Relaxed structures from a DFT study of RuCp2 adsorbed on bare wurtzite ZnO(10-10)

They can include metastable forms and reference structures, such as a clean host or a free molecule. Learned potentials proposed many of the starting structures, and made any amorphous part.

A slab (C10H10O64RuZn64), relaxed in r2SCAN+rVV10 with the first 64 atoms held:
149
Lattice="12.9027 0 0 0 10.3924 0 0 0 30" pbc="T T F"
O 1.611 1.972 5
O 4.837 1.972 5
O 8.062 1.972 5
O 11.288 1.972 5
O 1.611 7.168 5
O 4.837 7.168 5
O 8.062 7.168 5
O 11.288 7.168 5
Zn 1.607 0.163 5.344
Zn 4.833 0.163 5.344
Zn 8.059 0.163 5.344
Zn 11.284 0.163 5.344
Zn 1.607 5.359 5.344
Zn 4.833 5.359 5.344
Zn 8.059 5.359 5.344
Zn 11.284 5.359 5.344
Zn 3.224 2.578 5.815
Zn 6.45 2.578 5.815
Zn 9.675 2.578 5.815
Zn 12.901 2.578 5.815
Zn 3.224 7.774 5.815
Zn 6.45 7.774 5.815
Zn 9.675 7.774 5.815
Zn 12.901 7.774 5.815
O 3.22 4.541 5.964
O 6.446 4.541 5.964
O 9.671 4.541 5.964
O 12.897 4.541 5.964
O 3.22 9.737 5.964
O 6.446 9.737 5.964
O 9.671 9.737 5.964
O 12.897 9.737 5.964
O 0.003 1.941 7.765
O 3.228 1.941 7.765
O 6.454 1.941 7.765
O 9.68 1.941 7.765
O 0.003 7.137 7.765
O 3.228 7.137 7.765
O 6.454 7.137 7.765
O 9.68 7.137 7.765
Zn -0.001 5.179 7.878
Zn 3.225 5.179 7.878
Zn 6.45 5.179 7.878
Zn 9.676 5.179 7.878
Zn -0.001 10.376 7.878
Zn 3.225 10.376 7.878
Zn 6.45 10.376 7.878
Zn 9.676 10.376 7.878
Zn 1.616 2.556 8.675
Zn 4.841 2.556 8.675
Zn 8.067 2.556 8.675
Zn 11.293 2.556 8.675
Zn 1.616 7.752 8.675
Zn 4.841 7.752 8.675
Zn 8.067 7.752 8.675
Zn 11.293 7.752 8.675
O 1.612 4.53 8.758
O 4.838 4.53 8.758
O 8.064 4.53 8.758
O 11.289 4.53 8.758
O 1.612 9.726 8.758
O 4.838 9.726 8.758
O 8.064 9.726 8.758
O 11.289 9.726 8.758
O 1.613 1.928 10.556
O 4.804 1.949 10.58
O 8.065 1.933 10.557
O 11.326 1.949 10.58
Zn 4.835 5.147 10.641
Zn 11.293 5.146 10.641
Zn 1.613 5.151 10.634
Zn 8.064 5.159 10.637
O 1.613 7.128 10.554
O 4.841 7.125 10.556
O 8.065 7.135 10.56
O 11.289 7.125 10.556
Zn 1.612 10.356 10.629
Zn 4.835 10.369 10.636
Zn 8.065 10.352 10.642
Zn 11.294 10.369 10.636
Zn 6.442 2.583 11.421
Zn 9.688 2.582 11.422
Zn 0.001 7.768 11.433
Zn 3.227 7.767 11.432
Zn 6.449 7.785 11.43
Zn 9.682 7.786 11.43
Zn 0.051 2.579 11.519
Zn 3.176 2.579 11.519
O 0.003 4.54 11.54
O 3.223 4.54 11.54
O 6.455 4.54 11.546
O 9.674 4.54 11.546
O 0.002 9.73 11.543
O 3.223 9.729 11.541
O 6.447 9.743 11.551
O 9.682 9.743 11.551
O 6.459 1.947 13.34
O 9.67 1.947 13.341
O 0.002 7.115 13.34
O 3.225 7.114 13.34
O 6.447 7.157 13.348
O 9.682 7.157 13.349
O 0.067 1.973 13.425
O 3.158 1.973 13.425
Zn 0.033 0.006 13.454
Zn 3.193 0.006 13.45
Zn 0.042 5.132 13.479
Zn 3.184 5.131 13.48
Zn 6.447 5.19 13.485
Zn 9.681 5.19 13.485
Zn 6.447 10.377 13.499
Zn 9.682 10.377 13.5
Zn 4.828 2.748 13.919
Zn 11.3 2.749 13.919
Zn 8.064 2.788 13.947
Zn 1.614 7.939 13.946
Zn 4.819 7.97 13.937
Zn 11.31 7.97 13.938
Zn 8.065 7.97 13.954
O 1.613 4.54 14.349
O 4.835 4.568 14.281
O 8.064 4.594 14.313
O 11.294 4.569 14.28
O 1.614 9.742 14.318
O 4.812 9.78 14.297
O 8.064 9.777 14.322
O 11.316 9.78 14.3
Zn 1.611 2.646 14.531
H 3.758 0.924 15.679
H 12.343 0.936 15.689
H 3.718 3.69 15.962
H 12.405 3.704 15.963
C 3.562 1.503 16.569
C 12.544 1.518 16.577
C 3.546 2.936 16.721
C 12.574 2.951 16.723
Ru 1.605 2.131 17.405
C 3.377 0.924 17.853
C 12.727 0.942 17.863
C 3.358 3.224 18.101
C 12.767 3.242 18.102
H 3.341 10.259 18.064
H 12.754 10.278 18.077
H 3.304 4.209 18.537
H 12.832 4.228 18.534
C 3.252 1.984 18.801
C 12.864 2.004 18.806
H 0.125 1.891 19.867
H 3.09 1.869 19.862

A slab (C10H10O64RuZn64), relaxed in r2SCAN+rVV10 with the first 64 atoms held:
149
Lattice="12.9027 0 0 0 10.3924 0 0 0 30" pbc="T T F"
O 1.611 1.972 5
O 4.837 1.972 5
O 8.062 1.972 5
O 11.288 1.972 5
O 1.611 7.168 5
O 4.837 7.168 5
O 8.062 7.168 5
O 11.288 7.168 5
Zn 1.607 0.163 5.344
Zn 4.833 0.163 5.344
Zn 8.059 0.163 5.344
Zn 11.284 0.163 5.344
Zn 1.607 5.359 5.344
Zn 4.833 5.359 5.344
Zn 8.059 5.359 5.344
Zn 11.284 5.359 5.344
Zn 3.224 2.578 5.815
Zn 6.45 2.578 5.815
Zn 9.675 2.578 5.815
Zn 12.901 2.578 5.815
Zn 3.224 7.774 5.815
Zn 6.45 7.774 5.815
Zn 9.675 7.774 5.815
Zn 12.901 7.774 5.815
O 3.22 4.541 5.964
O 6.446 4.541 5.964
O 9.671 4.541 5.964
O 12.897 4.541 5.964
O 3.22 9.737 5.964
O 6.446 9.737 5.964
O 9.671 9.737 5.964
O 12.897 9.737 5.964
O 0.003 1.941 7.765
O 3.228 1.941 7.765
O 6.454 1.941 7.765
O 9.68 1.941 7.765
O 0.003 7.137 7.765
O 3.228 7.137 7.765
O 6.454 7.137 7.765
O 9.68 7.137 7.765
Zn -0.001 5.179 7.878
Zn 3.225 5.179 7.878
Zn 6.45 5.179 7.878
Zn 9.676 5.179 7.878
Zn -0.001 10.376 7.878
Zn 3.225 10.376 7.878
Zn 6.45 10.376 7.878
Zn 9.676 10.376 7.878
Zn 1.616 2.556 8.675
Zn 4.841 2.556 8.675
Zn 8.067 2.556 8.675
Zn 11.293 2.556 8.675
Zn 1.616 7.752 8.675
Zn 4.841 7.752 8.675
Zn 8.067 7.752 8.675
Zn 11.293 7.752 8.675
O 1.612 4.53 8.758
O 4.838 4.53 8.758
O 8.064 4.53 8.758
O 11.289 4.53 8.758
O 1.612 9.726 8.758
O 4.838 9.726 8.758
O 8.064 9.726 8.758
O 11.289 9.726 8.758
O 1.607 1.931 10.556
O 4.847 1.931 10.555
O 8.069 1.932 10.556
O 11.285 1.932 10.555
Zn 1.613 5.161 10.638
Zn 4.839 5.162 10.639
Zn 8.065 5.163 10.64
Zn 11.287 5.164 10.639
O 1.616 7.129 10.559
O 4.834 7.13 10.561
O 8.051 7.137 10.572
O 11.301 7.137 10.571
Zn 1.607 10.345 10.639
Zn 4.847 10.346 10.637
Zn 8.067 10.348 10.64
Zn 11.284 10.349 10.638
Zn 3.227 2.583 11.416
Zn 6.458 2.587 11.429
Zn 9.677 2.582 11.439
Zn 12.897 2.589 11.426
Zn 9.677 7.783 11.433
O 3.226 4.539 11.548
Zn 0.023 7.77 11.475
Zn 3.224 7.772 11.472
Zn 6.428 7.771 11.475
O 3.228 9.731 11.522
O 6.458 9.731 11.547
O 12.894 9.729 11.539
O 6.453 4.546 11.556
O 9.677 4.542 11.557
O 12.9 4.547 11.553
O 9.676 9.741 11.563
O 3.231 1.925 13.318
O 6.472 1.937 13.337
O 12.877 1.94 13.332
O 9.678 1.951 13.358
O 3.215 7.147 13.361
O 9.674 7.147 13.351
O 0.035 7.153 13.398
O 6.412 7.155 13.399
Zn 0.012 5.186 13.494
Zn 3.221 5.185 13.486
Zn 6.443 5.189 13.499
Zn 9.678 5.185 13.502
Zn 3.232 10.344 13.452
Zn 6.458 10.358 13.484
Zn 9.678 10.376 13.511
Zn 12.887 10.362 13.471
Zn 1.611 2.717 13.921
Zn 4.843 2.732 13.922
Zn 8.065 2.782 13.958
Zn 11.288 2.787 13.958
Zn 8.052 7.958 13.959
Zn 11.298 7.954 13.958
Zn 4.793 7.93 14.149
Zn 1.643 7.941 14.158
O 1.615 4.521 14.299
O 4.834 4.535 14.303
O 8.06 4.587 14.328
O 11.297 4.592 14.33
O 1.606 9.806 14.275
O 4.844 9.789 14.301
O 8.066 9.764 14.333
O 11.288 9.76 14.333
H 4.12 5.272 16.406
H 1.464 5.666 16.452
C 3.623 6.222 16.523
C 2.213 6.438 16.538
C 4.271 7.506 16.577
C 1.979 7.861 16.611
H 5.337 7.679 16.666
H 1.021 8.356 16.693
C 3.254 8.519 16.665
H 3.421 9.583 16.671
Ru 3.076 7.209 18.378
H 4.162 5.08 20.05
H 1.489 5.454 20.082
C 3.653 6.029 20.112
C 2.24 6.227 20.129
C 4.278 7.312 20.188
H 5.341 7.5 20.191
C 1.992 7.633 20.217
H 1.022 8.104 20.247
C 3.252 8.303 20.257
H 3.402 9.369 20.323

A slab (C10H10O64RuZn64), relaxed in r2SCAN+rVV10 with the first 64 atoms held:
149
Lattice="12.9027 0 0 0 10.3924 0 0 0 30" pbc="T T F"
O 1.611 1.972 5
O 4.837 1.972 5
O 8.062 1.972 5
O 11.288 1.972 5
O 1.611 7.168 5
O 4.837 7.168 5
O 8.062 7.168 5
O 11.288 7.168 5
Zn 1.607 0.163 5.344
Zn 4.833 0.163 5.344
Zn 8.059 0.163 5.344
Zn 11.284 0.163 5.344
Zn 1.607 5.359 5.344
Zn 4.833 5.359 5.344
Zn 8.059 5.359 5.344
Zn 11.284 5.359 5.344
Zn 3.224 2.578 5.815
Zn 6.45 2.578 5.815
Zn 9.675 2.578 5.815
Zn 12.901 2.578 5.815
Zn 3.224 7.774 5.815
Zn 6.45 7.774 5.815
Zn 9.675 7.774 5.815
Zn 12.901 7.774 5.815
O 3.22 4.541 5.964
O 6.446 4.541 5.964
O 9.671 4.541 5.964
O 12.897 4.541 5.964
O 3.22 9.737 5.964
O 6.446 9.737 5.964
O 9.671 9.737 5.964
O 12.897 9.737 5.964
O 0.003 1.941 7.765
O 3.228 1.941 7.765
O 6.454 1.941 7.765
O 9.68 1.941 7.765
O 0.003 7.137 7.765
O 3.228 7.137 7.765
O 6.454 7.137 7.765
O 9.68 7.137 7.765
Zn -0.001 5.179 7.878
Zn 3.225 5.179 7.878
Zn 6.45 5.179 7.878
Zn 9.676 5.179 7.878
Zn -0.001 10.376 7.878
Zn 3.225 10.376 7.878
Zn 6.45 10.376 7.878
Zn 9.676 10.376 7.878
Zn 1.616 2.556 8.675
Zn 4.841 2.556 8.675
Zn 8.067 2.556 8.675
Zn 11.293 2.556 8.675
Zn 1.616 7.752 8.675
Zn 4.841 7.752 8.675
Zn 8.067 7.752 8.675
Zn 11.293 7.752 8.675
O 1.612 4.53 8.758
O 4.838 4.53 8.758
O 8.064 4.53 8.758
O 11.289 4.53 8.758
O 1.612 9.726 8.758
O 4.838 9.726 8.758
O 8.064 9.726 8.758
O 11.289 9.726 8.758
O 1.622 1.931 10.555
O 4.844 1.931 10.556
O 8.06 1.932 10.555
O 11.284 1.931 10.556
Zn 1.613 5.161 10.639
Zn 4.84 5.163 10.64
Zn 8.062 5.164 10.639
Zn 11.291 5.16 10.638
O 1.609 7.13 10.561
O 4.827 7.137 10.571
O 8.076 7.137 10.571
O 11.293 7.129 10.559
Zn 1.621 10.346 10.637
Zn 4.842 10.348 10.64
Zn 8.059 10.348 10.638
Zn 11.284 10.345 10.639
Zn 0.002 2.582 11.416
Zn 3.233 2.587 11.429
Zn 6.452 2.582 11.439
Zn 9.671 2.588 11.426
Zn 6.452 7.782 11.433
O 0.001 4.538 11.548
Zn 3.203 7.771 11.474
Zn 9.701 7.769 11.475
Zn 12.9 7.77 11.471
O 0.003 9.73 11.522
O 3.233 9.73 11.547
O 9.669 9.728 11.539
O 3.228 4.545 11.556
O 6.452 4.541 11.557
O 9.675 4.546 11.553
O 6.451 9.74 11.562
O 0.007 1.923 13.317
O 3.247 1.936 13.337
O 9.651 1.938 13.332
O 6.454 1.95 13.357
O 6.449 7.146 13.351
O 12.892 7.144 13.36
O 3.189 7.153 13.397
O 9.713 7.152 13.398
Zn 3.218 5.187 13.499
Zn 6.452 5.184 13.502
Zn 9.691 5.185 13.494
Zn 12.898 5.183 13.488
Zn 0.008 10.342 13.451
Zn 3.233 10.358 13.484
Zn 6.453 10.375 13.511
Zn 9.662 10.36 13.472
Zn 1.617 2.733 13.922
Zn 11.289 2.714 13.921
Zn 4.84 2.779 13.958
Zn 8.064 2.787 13.958
Zn 4.827 7.958 13.957
Zn 8.073 7.952 13.958
Zn 1.569 7.926 14.142
Zn 11.321 7.939 14.161
O 1.61 4.536 14.304
O 11.293 4.518 14.299
O 4.835 4.585 14.328
O 8.072 4.592 14.33
O 1.619 9.785 14.3
O 4.841 9.764 14.332
O 8.064 9.758 14.333
O 11.285 9.805 14.275
H 0.891 5.234 16.436
H 11.138 5.639 16.483
C 0.397 6.187 16.537
C 11.89 6.408 16.552
C 1.05 7.469 16.567
H 2.117 7.637 16.649
C 11.661 7.832 16.599
C 0.037 8.488 16.641
H 0.207 9.551 16.627
H 10.705 8.332 16.683
Ru 12.761 7.211 18.377
H 1.023 5.155 20.087
H 11.241 5.426 20.112
C 0.479 6.086 20.132
C 11.961 6.229 20.145
C 1.054 7.393 20.185
H 2.109 7.621 20.186
C 11.66 7.625 20.207
H 10.672 8.059 20.227
C 12.893 8.344 20.235
H 0.099 9.416 20.282

A slab (C10H10O64RuZn64), relaxed in r2SCAN+rVV10 with the first 64 atoms held:
149
Lattice="12.9027 0 0 0 10.3924 0 0 0 30" pbc="T T F"
O 1.611 1.972 5
O 4.837 1.972 5
O 8.062 1.972 5
O 11.288 1.972 5
O 1.611 7.168 5
O 4.837 7.168 5
O 8.062 7.168 5
O 11.288 7.168 5
Zn 1.607 0.163 5.344
Zn 4.833 0.163 5.344
Zn 8.059 0.163 5.344
Zn 11.284 0.163 5.344
Zn 1.607 5.359 5.344
Zn 4.833 5.359 5.344
Zn 8.059 5.359 5.344
Zn 11.284 5.359 5.344
Zn 3.224 2.578 5.815
Zn 6.45 2.578 5.815
Zn 9.675 2.578 5.815
Zn 12.901 2.578 5.815
Zn 3.224 7.774 5.815
Zn 6.45 7.774 5.815
Zn 9.675 7.774 5.815
Zn 12.901 7.774 5.815
O 3.22 4.541 5.964
O 6.446 4.541 5.964
O 9.671 4.541 5.964
O 12.897 4.541 5.964
O 3.22 9.737 5.964
O 6.446 9.737 5.964
O 9.671 9.737 5.964
O 12.897 9.737 5.964
O 0.003 1.941 7.765
O 3.228 1.941 7.765
O 6.454 1.941 7.765
O 9.68 1.941 7.765
O 0.003 7.137 7.765
O 3.228 7.137 7.765
O 6.454 7.137 7.765
O 9.68 7.137 7.765
Zn -0.001 5.179 7.878
Zn 3.225 5.179 7.878
Zn 6.45 5.179 7.878
Zn 9.676 5.179 7.878
Zn -0.001 10.376 7.878
Zn 3.225 10.376 7.878
Zn 6.45 10.376 7.878
Zn 9.676 10.376 7.878
Zn 1.616 2.556 8.675
Zn 4.841 2.556 8.675
Zn 8.067 2.556 8.675
Zn 11.293 2.556 8.675
Zn 1.616 7.752 8.675
Zn 4.841 7.752 8.675
Zn 8.067 7.752 8.675
Zn 11.293 7.752 8.675
O 1.612 4.53 8.758
O 4.838 4.53 8.758
O 8.064 4.53 8.758
O 11.289 4.53 8.758
O 1.612 9.726 8.758
O 4.838 9.726 8.758
O 8.064 9.726 8.758
O 11.289 9.726 8.758
O 1.602 1.941 10.571
O 4.851 1.941 10.571
O 8.068 1.933 10.559
O 11.287 1.934 10.561
Zn 8.059 5.15 10.639
Zn 1.617 5.152 10.64
Zn 4.834 5.152 10.638
Zn 11.299 5.151 10.637
O 1.62 7.128 10.556
O 4.835 7.128 10.556
O 8.059 7.127 10.556
O 11.299 7.128 10.556
Zn 1.615 10.36 10.64
Zn 4.838 10.36 10.64
Zn 8.066 10.357 10.638
Zn 11.291 10.357 10.639
Zn 3.227 2.587 11.433
Zn 0.009 7.784 11.428
Zn 3.228 7.779 11.439
Zn 6.447 7.785 11.427
Zn 9.679 7.779 11.416
Zn 6.475 2.574 11.475
Zn 9.676 2.575 11.471
Zn 12.88 2.575 11.475
O 0.008 4.534 11.546
O 6.444 4.533 11.54
O 9.68 4.535 11.522
O 9.678 9.735 11.548
O 3.226 4.544 11.562
O 0.003 9.742 11.556
O 3.227 9.738 11.557
O 6.451 9.743 11.554
O 0.023 7.133 13.336
O 6.428 7.135 13.334
O 9.683 7.12 13.318
O 9.669 1.95 13.36
O 3.225 1.951 13.351
O 6.489 1.957 13.398
O 12.867 1.958 13.398
O 3.229 7.147 13.358
Zn 9.685 5.148 13.452
Zn 0.01 5.162 13.483
Zn 3.229 5.18 13.511
Zn 6.439 5.165 13.472
Zn 3.228 10.381 13.502
Zn 6.467 10.382 13.495
Zn 9.673 10.38 13.486
Zn 12.896 10.384 13.499
Zn 8.065 7.915 13.924
Zn 11.296 7.928 13.921
Zn 1.603 2.762 13.957
Zn 4.849 2.757 13.959
Zn 1.615 7.977 13.958
Zn 4.84 7.983 13.959
Zn 11.248 2.732 14.146
Zn 8.097 2.743 14.158
O 1.617 4.568 14.332
O 4.84 4.564 14.333
O 8.06 4.607 14.277
O 11.298 4.591 14.299
O 8.069 9.719 14.304
O 11.287 9.732 14.303
O 1.611 9.783 14.328
O 4.848 9.788 14.331
H 10.48 0.021 16.391
H 7.847 0.552 16.468
C 10.033 0.994 16.514
C 8.636 1.285 16.542
C 10.748 2.241 16.565
H 11.823 2.354 16.643
C 8.479 2.718 16.624
H 7.549 3.263 16.711
C 9.787 3.307 16.667
H 10.01 4.361 16.674
Ru 9.557 2.002 18.378
H 10.499 10.186 20.035
H 7.862 0.363 20.093
C 10.063 0.778 20.105
C 8.668 1.079 20.134
C 10.781 2.011 20.177
H 11.854 2.119 20.171
C 8.525 2.499 20.228
H 7.593 3.04 20.268
C 9.831 3.074 20.257
H 10.06 4.126 20.324
